Relaxed structures from a DFT study of interstitial H in amorphous InGaZnO4 of low density (5.24 g/cm³)

They can include metastable forms and reference structures, such as a clean host or a free molecule. Learned potentials proposed many of the starting structures, and made any amorphous part.

A periodic cell (Ga24HIn24O96Zn24, charge +1), relaxed in r2SCAN:
169
Lattice="13.4297 0 0 0 13.4297 0 0 0 13.4297" pbc="T T T"
In 11.464 0.301 0.019
In 7.812 5.23 0.02
Zn 4.295 5.981 0.071
O 4.11 2.216 0.232
O 8.913 9.752 0.21
O 5.417 10.096 0.254
O 6.978 1.825 0.382
O 12.435 2.393 0.739
O 11.397 7.894 0.77
O 9.927 1.555 0.984
Ga 9.612 11.256 1.124
O 1.925 0.068 1.262
O 1.761 2.995 1.446
O 8.527 6.496 1.459
O 3.484 5.225 1.598
In 9.572 8.225 1.618
O 8.036 3.856 1.734
Ga 4.784 10.909 1.7
O 5.063 12.819 1.658
O 12.433 13.154 1.749
In 13.237 8.098 1.783
In 0.469 1.314 2.044
Ga 3.548 3.396 2.008
Ga 6.755 2.618 2.088
O 3.098 10.678 2.24
In 11.082 2.85 2.319
O 10.708 10.412 2.344
O 8.593 12.222 2.285
Zn 9.299 0.522 2.51
O 1.692 7.714 2.53
Zn 2.841 12.586 2.601
Zn 12.398 11.523 2.8
O 5.15 2.951 2.859
Zn 8.848 5.159 2.896
O 6.207 10.706 2.875
O 10.761 4.731 2.997
O 0.023 9.86 3.023
O 7.535 1.251 3.061
In 6.626 12.782 3.051
In 2.375 5.923 3.264
Zn 2.066 9.468 3.29
O 12.034 7.335 3.429
O 8.747 8.531 3.493
O 12.701 2.288 3.626
O 0.4 4.976 3.625
O 2.905 3.883 3.825
O 1.667 1.501 3.884
O 10.148 1.53 3.933
Zn 9.656 10.282 3.94
Ga 12.086 5.567 3.977
Ga 1.113 3.285 4.181
Ga 6.61 9.765 4.35
O 6.208 8.007 4.522
O 3.088 12.558 4.457
O 12.118 12.644 4.513
O 7.986 5.496 4.606
Ga 11.781 1.016 4.699
Ga 7.936 7.316 4.661
Zn 4.542 3.247 4.81
In 12.647 8.744 4.804
Zn 8.193 1.251 4.955
O 3.366 6.503 4.986
O 2.927 9.336 5.139
O 8.122 10.641 5.139
O 6.64 13.165 5.098
Ga 2.61 0.697 5.247
Zn 4.461 8.086 5.367
O 10.988 9.948 5.415
Zn 3.64 11.134 5.548
O 6.777 2.466 5.648
O 4.167 1.554 5.714
O 5.495 10.486 5.704
O 11.827 5.541 5.817
O 0.349 10.204 5.875
O 1.029 3.646 5.986
O 0.532 7.545 5.993
In 12.267 11.552 6.24
Ga 6.839 11.672 6.242
In 7.491 4.269 6.254
O 8.659 7.833 6.263
Ga 1.624 9.01 6.447
O 8.921 0.43 6.536
Ga 5.759 1.025 6.461
O 11.886 1.416 6.518
O 4.781 4.367 6.532
Ga 3.584 5.779 6.641
O 1.53 0.686 6.724
In 0.327 5.534 6.666
In 9.388 9.731 6.815
O 9.372 3.653 6.973
Zn 10.031 1.887 7.144
In 0.266 2.296 7.307
Zn 10.942 4.626 7.294
O 4.565 7.333 7.284
O 3.073 11.619 7.426
O 5.882 12.775 7.436
O 10.493 11.484 7.698
O 7.161 5.611 7.811
O 2.134 5.692 7.768
O 7.865 10.954 7.776
O 12.699 4.079 8.089
In 8.878 6.861 8.068
O 13.007 12.072 8.078
O 5.735 1.795 8.234
Zn 4.909 3.501 8.236
O 2.086 8.893 8.193
Ga 5.972 6.915 8.343
Ga 4.656 11.715 8.298
In 1.522 12.743 8.294
In 8.833 12.826 8.294
O 10.098 8.616 8.449
Zn 12.057 0.21 8.547
H 10.967 11.126 8.463
Zn 1.377 7.205 8.841
O 5.283 10.078 8.831
O 10.316 0.819 8.929
O 7.382 7.998 9.041
O 0.225 1.205 9.079
O 13.01 6.683 9.071
O 10.222 5.721 9.153
In 3.756 8.754 9.417
In 7.231 10.031 9.634
Ga 5.836 0.717 9.714
In 11.329 7.675 9.722
O 4.548 12.756 9.824
O 7.471 13.243 9.811
O 4.518 4.091 9.937
In 12.636 4.835 10.036
O 5.136 7.039 10.012
Zn 3.64 5.711 10.434
O 2.466 7.282 10.437
O 1.721 12.591 10.377
Zn 10.518 1.706 10.604
O 8.818 11.075 10.701
O 11.026 3.592 10.771
Zn 0.627 0.776 10.921
Zn 6.918 7.233 10.968
Ga 9.813 5.063 11.1
O 3.566 10.161 11.135
Ga 3.325 12.043 11.065
O 5.696 1.529 11.346
O 11.424 8.969 11.376
Ga 8.313 12.776 11.422
O 11.392 6.221 11.452
O 6.472 9.122 11.502
O 12.165 1.034 11.637
O 8.406 6.229 11.56
O 9.201 0.927 11.831
O 0.131 4.261 11.769
In 4.899 3.38 11.904
Zn 10.159 10.284 11.912
O 1.698 1.741 12.162
O 3.222 4.816 12.181
Zn 12.264 2.964 12.337
Zn 2.006 7.607 12.289
Ga 4.694 9.219 12.286
O 9.034 3.824 12.457
Ga 12.015 7.615 12.526
O 3.782 12.904 12.605
O 7.121 12.298 12.704
O 5.87 5.009 12.847
In 1.693 3.705 12.941
O 3.825 7.746 12.88
Zn 7.193 10.351 12.982
O 10.385 11.959 13.038
Ga 8.665 2.156 13.142
O 0.342 7.689 13.107
In 5.659 0.319 13.169
Ga 2.8 0.882 13.328

A periodic cell (Ga24HIn24O96Zn24, charge +1), relaxed in HSE06:
169
Lattice="13.4297 0 0 0 13.4297 0 0 0 13.4297" pbc="T T T"
In 11.487 0.297 0.039
In 7.782 5.206 0
Zn 4.282 5.982 0.078
O 4.128 2.205 0.203
O 8.909 9.771 0.223
O 5.439 10.064 0.276
O 6.995 1.794 0.399
O 12.455 2.405 0.761
O 11.374 7.916 0.782
O 9.953 1.578 0.969
Ga 9.618 11.268 1.137
O 1.945 0.089 1.274
O 1.786 2.988 1.413
O 8.506 6.478 1.417
O 3.491 5.24 1.62
In 9.519 8.205 1.564
O 7.992 3.866 1.722
Ga 4.809 10.907 1.704
O 5.086 12.81 1.654
O 12.473 13.166 1.747
In 13.219 8.11 1.787
In 0.49 1.325 2.049
Ga 3.54 3.415 2.013
Ga 6.738 2.614 2.086
O 3.124 10.667 2.235
O 8.558 12.28 2.203
In 11.112 2.842 2.333
O 10.704 10.472 2.377
Zn 9.276 0.566 2.486
O 1.669 7.701 2.52
Zn 2.84 12.564 2.599
O 5.135 2.954 2.85
Zn 12.398 11.536 2.81
Zn 8.841 5.152 2.871
O 6.214 10.715 2.895
O 10.761 4.715 2.998
O 0.02 9.851 3.026
In 6.64 12.789 3.042
O 7.522 1.269 3.079
In 2.35 5.919 3.255
Zn 2.073 9.455 3.268
O 12.067 7.323 3.438
O 8.802 8.471 3.475
O 12.711 2.276 3.636
O 0.393 4.959 3.622
O 2.883 3.883 3.818
O 1.66 1.504 3.9
O 10.168 1.518 3.923
Ga 12.084 5.557 3.975
Zn 9.685 10.199 3.963
Ga 1.105 3.281 4.197
Ga 6.596 9.777 4.371
O 6.231 8.015 4.514
O 3.03 12.537 4.467
O 12.136 12.641 4.541
O 8.003 5.496 4.605
Ga 11.789 1.008 4.708
Ga 7.953 7.315 4.667
Zn 4.509 3.25 4.811
In 12.667 8.724 4.808
Zn 8.194 1.238 4.967
O 3.341 6.485 4.971
O 2.935 9.32 5.131
O 8.132 10.606 5.146
O 6.671 13.153 5.089
Ga 2.609 0.691 5.25
Zn 4.463 8.046 5.331
O 11.008 9.91 5.446
Zn 3.631 11.125 5.556
O 4.195 1.521 5.659
O 6.811 2.466 5.7
O 5.5 10.504 5.713
O 11.842 5.532 5.815
O 0.358 10.177 5.875
O 1.018 3.645 5.997
O 0.532 7.536 6.011
In 12.284 11.517 6.234
Ga 6.857 11.674 6.239
In 7.553 4.264 6.25
O 8.679 7.83 6.267
Ga 1.64 8.99 6.442
O 8.948 0.42 6.541
Ga 5.763 1.03 6.464
O 11.908 1.428 6.523
O 4.713 4.342 6.538
Ga 3.562 5.775 6.631
In 0.33 5.526 6.662
O 1.583 0.73 6.765
In 9.396 9.724 6.83
O 9.405 3.653 6.986
Zn 10.046 1.879 7.159
O 4.578 7.304 7.237
In 0.275 2.306 7.326
Zn 10.965 4.642 7.313
O 3.082 11.631 7.436
O 5.89 12.776 7.42
O 10.508 11.475 7.702
O 7.166 5.619 7.777
O 2.118 5.709 7.763
O 7.88 10.959 7.779
O 13.03 12.075 8.046
O 12.721 4.1 8.116
In 8.867 6.872 8.078
O 5.68 1.782 8.235
Zn 4.857 3.485 8.24
O 2.114 8.882 8.183
Ga 5.963 6.91 8.316
Ga 4.668 11.725 8.293
In 1.531 12.75 8.289
In 8.85 12.823 8.288
Zn 12.065 0.205 8.514
O 10.082 8.617 8.47
H 10.98 11.116 8.463
O 5.277 10.086 8.844
O 10.327 0.803 8.939
Zn 1.369 7.214 8.85
O 7.364 7.999 9.027
O 0.215 1.206 9.078
O 13.004 6.705 9.14
O 10.214 5.743 9.151
In 3.75 8.771 9.439
In 7.223 10.025 9.626
Ga 5.83 0.725 9.716
In 11.313 7.681 9.737
O 4.559 12.752 9.825
O 7.479 13.276 9.776
O 4.488 4.091 9.943
O 5.119 7.047 9.976
In 12.622 4.85 10.058
Zn 3.631 5.723 10.45
O 2.462 7.307 10.446
O 1.731 12.591 10.361
Zn 10.52 1.698 10.614
O 8.789 11.083 10.704
O 11.015 3.605 10.777
Zn 0.623 0.773 10.918
Zn 6.9 7.236 10.951
Ga 9.801 5.067 11.108
O 3.575 10.168 11.15
Ga 3.331 12.049 11.062
O 5.705 1.542 11.341
O 11.408 8.978 11.376
Ga 8.275 12.794 11.393
O 8.373 6.204 11.544
O 11.362 6.237 11.471
O 6.461 9.123 11.492
O 12.16 1.044 11.666
O 9.185 0.918 11.828
O 0.118 4.264 11.777
In 4.884 3.381 11.892
Zn 10.172 10.329 11.907
O 1.702 1.736 12.155
O 3.208 4.812 12.191
Zn 1.987 7.65 12.293
Ga 4.696 9.221 12.303
Zn 12.251 2.973 12.357
O 9.015 3.816 12.453
Ga 11.992 7.636 12.537
O 3.781 12.914 12.597
O 7.076 12.303 12.653
O 5.849 5.002 12.832
In 1.687 3.691 12.917
O 3.815 7.752 12.879
Zn 7.193 10.366 12.96
Ga 8.665 2.147 13.14
O 0.316 7.727 13.115
O 10.429 11.955 13.066
In 5.65 0.333 13.163
Ga 2.804 0.889 13.328

A periodic cell (Ga24HIn24O96Zn24, charge -1), relaxed in r2SCAN:
169
Lattice="13.4297 0 0 0 13.4297 0 0 0 13.4297" pbc="T T T"
O 4.201 2.068 0.111
In 7.757 5.206 0.115
Zn 4.285 5.971 0.075
O 5.416 10.09 0.226
O 7.026 1.788 0.395
O 8.762 9.755 0.425
O 12.518 2.469 0.676
O 11.374 7.997 0.833
O 9.982 1.578 0.904
Ga 9.619 11.237 1.108
O 1.946 0.078 1.24
O 1.861 3.062 1.375
O 8.493 6.472 1.549
In 9.498 8.217 1.632
O 3.587 5.339 1.707
Ga 4.805 10.876 1.689
O 5.072 12.792 1.657
O 7.984 3.862 1.823
In 13.245 8.228 1.8
O 12.473 13.24 1.755
In 0.536 1.387 1.994
Ga 6.724 2.59 2.083
Ga 3.523 3.519 2.114
In 11.132 2.888 2.223
O 3.117 10.682 2.234
O 8.582 12.307 2.184
O 10.726 10.533 2.409
Zn 9.295 0.588 2.456
Zn 2.937 12.619 2.538
O 1.694 7.808 2.565
O 5.104 2.9 2.846
O 6.234 10.665 2.85
O 10.815 4.783 2.883
Zn 12.37 11.637 2.863
Zn 8.878 5.134 2.954
In 6.659 12.745 3.028
O 7.518 1.25 3.085
O 0.031 9.963 3.063
In 2.417 6.046 3.321
Zn 2.06 9.555 3.349
O 12.082 7.398 3.42
O 0.479 5.017 3.513
O 8.713 8.544 3.537
O 12.763 2.365 3.554
O 1.773 1.614 3.769
O 10.17 1.635 3.81
Ga 12.175 5.608 3.834
O 2.94 3.99 3.907
Zn 9.661 10.29 3.97
Ga 1.133 3.347 4.194
Ga 6.677 9.708 4.304
O 3.122 12.591 4.402
Ga 11.774 1.15 4.637
O 6.237 7.969 4.596
O 12.08 12.769 4.571
O 8.076 5.479 4.687
Ga 7.975 7.303 4.741
In 12.645 8.803 4.824
Zn 4.554 3.233 4.869
Zn 8.108 1.264 4.959
O 3.395 6.629 5.044
O 8.104 10.668 5.12
O 6.559 13.135 5.08
Ga 2.547 0.708 5.173
O 2.877 9.394 5.202
O 10.988 9.965 5.405
Zn 4.496 8.221 5.485
O 6.644 2.492 5.609
O 11.883 5.468 5.646
O 5.457 10.412 5.643
Zn 3.617 11.189 5.551
O 4.075 1.551 5.772
O 0.289 10.251 5.942
O 0.991 3.653 5.992
O 0.489 7.567 6.029
Ga 6.788 11.61 6.213
O 11.766 1.943 6.315
In 7.521 4.207 6.29
O 8.724 7.853 6.311
In 12.201 11.641 6.305
Ga 5.689 0.972 6.441
O 8.808 0.488 6.535
O 1.282 0.584 6.464
Ga 1.565 9.054 6.5
Zn 11.118 4.048 6.613
O 4.718 4.395 6.578
In 0.283 5.541 6.715
Ga 3.564 5.835 6.669
In 9.489 9.766 6.907
O 9.36 3.531 6.997
Zn 10.054 1.726 7.318
In 0.226 2.231 7.319
O 4.572 7.362 7.374
O 3.048 11.698 7.412
O 5.841 12.722 7.407
O 10.486 11.521 7.662
O 7.186 5.586 7.806
O 2.107 5.734 7.782
O 7.81 10.875 7.751
O 12.63 4.051 8.003
In 8.937 6.804 8.08
O 13.054 12.248 8.051
O 5.673 1.764 8.2
Zn 4.819 3.458 8.236
O 2.057 8.882 8.231
In 8.821 12.731 8.214
Ga 4.618 11.688 8.309
In 1.536 12.918 8.279
Ga 6.001 6.868 8.389
O 10.116 8.557 8.485
O 5.26 10.049 8.82
O 10.404 0.606 8.938
Zn 1.314 7.206 8.895
O 0.856 1.398 9.059
O 12.948 6.658 9.058
O 7.407 7.942 9.078
Zn 11.585 12.345 9.192
O 10.128 5.793 9.422
In 3.76 8.691 9.4
In 7.229 9.992 9.623
Ga 5.822 0.689 9.678
O 7.45 13.223 9.715
In 11.3 7.659 9.823
O 4.523 12.738 9.825
O 4.487 4.061 9.95
In 12.457 4.793 9.929
O 5.146 6.989 10.053
O 1.674 12.511 10.383
Zn 10.564 1.627 10.52
Zn 3.62 5.683 10.466
O 2.449 7.254 10.459
O 8.789 11.077 10.682
H 11.659 11.8 10.682
Zn 0.628 0.776 10.842
O 10.951 3.552 10.803
Zn 6.932 7.236 11.013
Ga 3.28 11.994 11.048
O 3.545 10.111 11.113
Ga 9.776 5.109 11.221
O 5.783 1.523 11.296
Ga 8.255 12.782 11.339
O 11.47 8.995 11.397
O 6.457 9.125 11.486
Zn 10.598 10.72 11.469
O 12.197 1.045 11.602
O 0.126 4.228 11.6
O 11.389 6.212 11.609
O 8.36 6.267 11.743
O 9.187 0.907 11.76
In 4.895 3.331 11.898
O 1.658 1.697 12.177
O 3.216 4.794 12.22
Zn 12.246 2.981 12.27
Zn 1.987 7.635 12.303
Ga 4.689 9.209 12.271
O 9.006 3.841 12.52
Ga 11.982 7.667 12.596
O 7.079 12.302 12.632
O 3.78 12.829 12.586
In 1.631 3.675 12.843
O 5.837 4.936 12.9
O 3.817 7.737 12.879
Zn 7.213 10.362 12.948
In 5.645 0.326 13.142
Ga 8.679 2.121 13.078
O 0.333 7.761 13.149
O 10.451 11.948 13.064
Ga 2.814 0.836 13.271
In 11.52 0.29 13.418

A periodic cell (Ga24HIn24O96Zn24, charge -1), relaxed in HSE06:
169
Lattice="13.4297 0 0 0 13.4297 0 0 0 13.4297" pbc="T T T"
In 11.53 0.276 0.004
O 4.226 2.047 0.071
In 7.737 5.182 0.092
Zn 4.275 5.968 0.089
O 5.434 10.06 0.242
O 7.044 1.758 0.411
O 8.756 9.769 0.446
O 12.546 2.497 0.699
O 11.357 8.017 0.842
O 10.01 1.598 0.885
Ga 9.616 11.248 1.127
O 1.964 0.099 1.244
O 1.893 3.061 1.355
O 8.476 6.453 1.506
In 9.46 8.189 1.587
O 3.586 5.36 1.734
Ga 4.825 10.877 1.686
O 5.09 12.785 1.652
O 12.509 13.256 1.748
O 7.953 3.867 1.807
In 13.234 8.24 1.799
In 0.557 1.402 1.99
Ga 6.711 2.588 2.078
Ga 3.515 3.549 2.139
O 8.55 12.359 2.117
In 11.165 2.883 2.233
O 3.138 10.674 2.223
Zn 9.273 0.632 2.43
O 10.716 10.605 2.445
Zn 2.941 12.603 2.53
O 1.677 7.803 2.556
O 5.096 2.913 2.838
O 10.816 4.769 2.883
Zn 8.869 5.13 2.929
O 6.234 10.677 2.866
Zn 12.373 11.657 2.873
In 6.669 12.753 3.019
O 7.508 1.267 3.102
O 0.025 9.958 3.059
In 2.392 6.052 3.318
Zn 2.062 9.552 3.328
O 12.116 7.389 3.421
O 0.476 5.008 3.508
O 8.792 8.476 3.524
O 12.781 2.36 3.562
O 1.773 1.623 3.773
O 10.205 1.626 3.786
Ga 12.174 5.602 3.827
O 2.926 3.999 3.915
Zn 9.675 10.216 3.987
Ga 1.127 3.347 4.202
Ga 6.633 9.732 4.334
O 3.074 12.573 4.403
Ga 11.789 1.147 4.64
O 6.25 7.983 4.583
O 12.109 12.772 4.599
O 8.079 5.486 4.679
Ga 7.987 7.311 4.742
In 12.654 8.79 4.821
Zn 4.535 3.24 4.88
Zn 8.083 1.251 4.978
O 3.368 6.614 5.039
O 8.099 10.635 5.121
O 6.577 13.129 5.073
Ga 2.545 0.703 5.165
O 2.877 9.383 5.197
O 10.999 9.932 5.43
Zn 4.486 8.185 5.462
O 11.896 5.459 5.639
Zn 3.595 11.186 5.564
O 4.093 1.529 5.732
O 6.661 2.502 5.656
O 5.45 10.437 5.661
O 0.291 10.232 5.932
O 0.982 3.657 5.997
O 0.476 7.562 6.043
Ga 6.802 11.616 6.213
O 11.783 1.947 6.318
In 7.571 4.213 6.283
O 8.722 7.853 6.32
In 12.207 11.611 6.302
O 8.831 0.477 6.533
O 1.319 0.617 6.491
Ga 5.684 0.979 6.451
Ga 1.566 9.039 6.494
Zn 11.147 4.036 6.615
O 4.663 4.38 6.593
In 0.282 5.537 6.709
Ga 3.543 5.832 6.668
In 9.495 9.757 6.922
O 9.383 3.533 7
Zn 10.067 1.721 7.316
In 0.236 2.241 7.326
O 4.578 7.342 7.342
O 3.052 11.717 7.426
O 5.846 12.726 7.396
O 10.488 11.515 7.65
O 7.189 5.595 7.781
O 2.086 5.746 7.776
O 7.821 10.883 7.753
O 12.65 4.066 8.019
O 13.07 12.206 8.037
In 8.926 6.816 8.09
O 5.628 1.752 8.207
Zn 4.787 3.449 8.25
O 2.073 8.873 8.22
In 8.838 12.731 8.206
Ga 4.626 11.698 8.306
In 1.525 12.916 8.278
Ga 5.995 6.87 8.368
O 10.118 8.547 8.488
O 5.252 10.056 8.828
O 10.409 0.603 8.943
Zn 1.307 7.211 8.903
O 0.81 1.377 9.057
O 12.942 6.665 9.12
O 7.394 7.949 9.067
Zn 11.596 12.345 9.172
O 10.109 5.808 9.429
In 3.753 8.705 9.412
In 7.218 9.993 9.614
Ga 5.828 0.691 9.681
O 7.467 13.244 9.688
In 11.284 7.653 9.836
O 4.546 12.729 9.831
In 12.461 4.793 9.946
O 4.472 4.065 9.963
O 5.135 7 10.024
O 1.692 12.515 10.374
Zn 10.567 1.619 10.536
Zn 3.621 5.697 10.49
O 2.448 7.275 10.464
O 8.769 11.075 10.682
H 11.659 11.808 10.681
O 10.953 3.561 10.806
Zn 0.636 0.776 10.851
Zn 6.925 7.245 10.997
Ga 3.291 11.994 11.045
O 3.554 10.112 11.123
Ga 9.768 5.112 11.22
O 5.803 1.534 11.288
Ga 8.237 12.787 11.318
O 11.449 8.988 11.398
O 6.451 9.129 11.476
Zn 10.592 10.725 11.481
O 12.194 1.047 11.635
O 0.124 4.226 11.61
O 11.365 6.219 11.63
O 8.333 6.247 11.73
O 9.177 0.895 11.759
In 4.892 3.329 11.889
O 1.67 1.698 12.177
O 3.208 4.79 12.232
Zn 12.239 2.986 12.289
Zn 1.975 7.67 12.306
Ga 4.693 9.208 12.282
O 8.982 3.828 12.498
Ga 11.965 7.676 12.606
O 7.049 12.301 12.59
O 3.784 12.829 12.58
In 1.634 3.667 12.833
O 5.82 4.925 12.899
O 3.813 7.739 12.876
Zn 7.216 10.368 12.934
In 5.648 0.331 13.129
Ga 8.681 2.112 13.073
O 10.475 11.938 13.088
O 0.314 7.79 13.155
Ga 2.825 0.836 13.267

A periodic cell (Ga24HIn24O96Zn24, charge +1), relaxed in r2SCAN:
169
Lattice="13.4297 0 0 0 13.4297 0 0 0 13.4297" pbc="T T T"
In 11.491 0.259 0.028
Zn 4.261 5.968 0.071
O 4.102 2.167 0.174
In 7.714 5.18 0.2
O 8.908 9.727 0.213
O 5.401 10.108 0.197
O 6.964 1.861 0.394
O 12.423 2.337 0.736
O 11.428 7.891 0.739
O 9.923 1.438 1.039
Ga 9.628 11.227 1.109
O 1.938 0.058 1.264
O 1.754 3.002 1.436
O 8.59 6.487 1.507
O 3.545 5.207 1.636
In 9.633 8.224 1.648
O 5.078 12.806 1.647
In 13.278 8.095 1.736
Ga 4.765 10.902 1.652
O 12.462 13.113 1.744
O 7.856 3.923 1.948
In 0.477 1.289 2.048
Ga 3.518 3.378 2.037
Ga 6.699 2.556 2.138
O 3.096 10.687 2.239
In 11.074 2.799 2.312
O 10.747 10.364 2.292
O 8.646 12.106 2.393
O 1.725 7.702 2.508
Zn 9.343 0.416 2.588
Zn 2.861 12.599 2.615
O 6.191 10.658 2.824
Zn 12.422 11.503 2.824
O 5.06 2.771 2.86
O 10.783 4.701 2.939
O 7.552 1.177 3.03
Zn 8.882 5.178 2.978
O 0.049 9.841 2.994
In 6.624 12.723 3.058
In 2.436 5.939 3.283
Zn 2.075 9.462 3.284
O 12.045 7.324 3.355
O 8.73 8.581 3.49
O 12.709 2.272 3.617
O 0.456 4.982 3.649
O 1.706 1.497 3.859
O 2.925 3.896 3.862
Ga 12.119 5.555 3.884
Zn 9.62 10.372 3.869
O 10.139 1.521 3.952
Ga 1.136 3.264 4.172
Ga 6.605 9.747 4.311
O 3.089 12.574 4.471
O 12.138 12.656 4.508
O 6.264 7.997 4.633
Ga 11.785 1.017 4.715
O 8.12 5.574 4.721
Ga 8.021 7.389 4.728
Zn 4.561 3.188 4.831
In 12.625 8.738 4.755
Zn 8.144 1.299 4.917
O 3.439 6.553 4.991
O 2.889 9.342 5.145
O 8.065 10.689 5.097
O 6.613 13.153 5.095
Ga 2.587 0.7 5.277
O 10.971 9.933 5.288
Zn 4.481 8.171 5.437
O 6.646 2.539 5.499
Zn 3.587 11.138 5.56
O 11.884 5.525 5.709
O 5.441 10.447 5.657
O 4.133 1.543 5.803
O 0.29 10.202 5.859
O 1.021 3.553 5.983
O 0.502 7.537 5.974
In 7.445 4.252 6.23
Ga 6.756 11.643 6.239
O 8.807 7.949 6.316
In 12.175 11.538 6.256
Ga 1.566 9.022 6.438
Ga 5.783 1.022 6.457
O 11.799 1.472 6.513
In 0.396 5.482 6.515
O 4.806 4.377 6.55
Ga 3.644 5.804 6.633
O 1.452 0.657 6.713
O 8.565 0.816 6.7
In 9.396 9.926 6.734
O 9.341 3.806 7.042
Zn 9.992 2.009 7.209
Zn 10.987 4.721 7.19
In 0.183 2.271 7.337
O 4.57 7.373 7.354
O 10.362 11.717 7.356
O 5.814 12.76 7.417
O 3.043 11.579 7.451
O 2.147 5.672 7.69
O 7.099 5.615 7.779
O 7.795 10.954 7.769
In 8.833 6.733 7.944
O 12.725 4.154 8.071
O 12.986 11.978 8.107
O 5.785 1.798 8.223
Zn 4.91 3.48 8.239
O 2.051 8.865 8.171
In 8.836 12.864 8.187
Ga 4.628 11.699 8.314
In 1.466 12.704 8.277
Ga 6 6.957 8.395
O 10.428 9.182 8.522
Zn 11.961 0.049 8.56
O 10.518 6.057 8.752
Zn 1.421 7.132 8.79
O 5.288 10.048 8.805
H 10.722 10.06 8.816
O 10.302 0.858 8.914
O 0.122 1.148 9.072
O 7.528 7.971 9.059
In 3.741 8.753 9.365
O 13.15 6.774 9.465
In 7.233 10.032 9.625
Ga 5.874 0.695 9.691
In 11.386 7.746 9.674
O 4.576 12.734 9.839
O 7.492 13.194 9.774
O 4.534 4.069 9.947
In 12.551 4.857 10.032
O 5.225 7.038 10.063
O 2.551 7.259 10.382
O 1.731 12.591 10.362
Zn 3.714 5.707 10.45
Zn 10.486 1.702 10.593
O 8.792 11.03 10.742
O 10.901 3.626 10.753
Zn 0.605 0.756 10.887
Zn 6.994 7.207 11.015
O 3.573 10.141 11.101
Ga 3.327 12.024 11.053
O 5.735 1.511 11.326
O 11.403 8.95 11.374
Ga 8.308 12.761 11.398
Ga 9.843 4.976 11.532
O 11.297 6.192 11.485
O 6.502 9.098 11.492
O 12.122 1.017 11.628
O 0.077 4.22 11.748
O 8.354 6.061 11.654
O 9.156 0.946 11.816
In 4.892 3.342 11.906
Zn 10.135 10.249 11.935
O 1.636 1.706 12.172
O 3.202 4.802 12.18
Zn 2.009 7.577 12.206
Ga 4.704 9.185 12.243
Zn 12.286 2.893 12.324
Ga 12.026 7.588 12.495
O 3.779 12.875 12.597
O 7.148 12.319 12.731
In 1.669 3.684 12.913
O 9.193 3.81 12.865
O 5.839 4.969 12.874
O 3.819 7.729 12.86
Zn 7.196 10.356 12.965
O 10.365 11.957 13.024
O 0.358 7.65 13.057
In 5.652 0.325 13.16
Ga 8.679 2.067 13.214
Ga 2.783 0.847 13.301
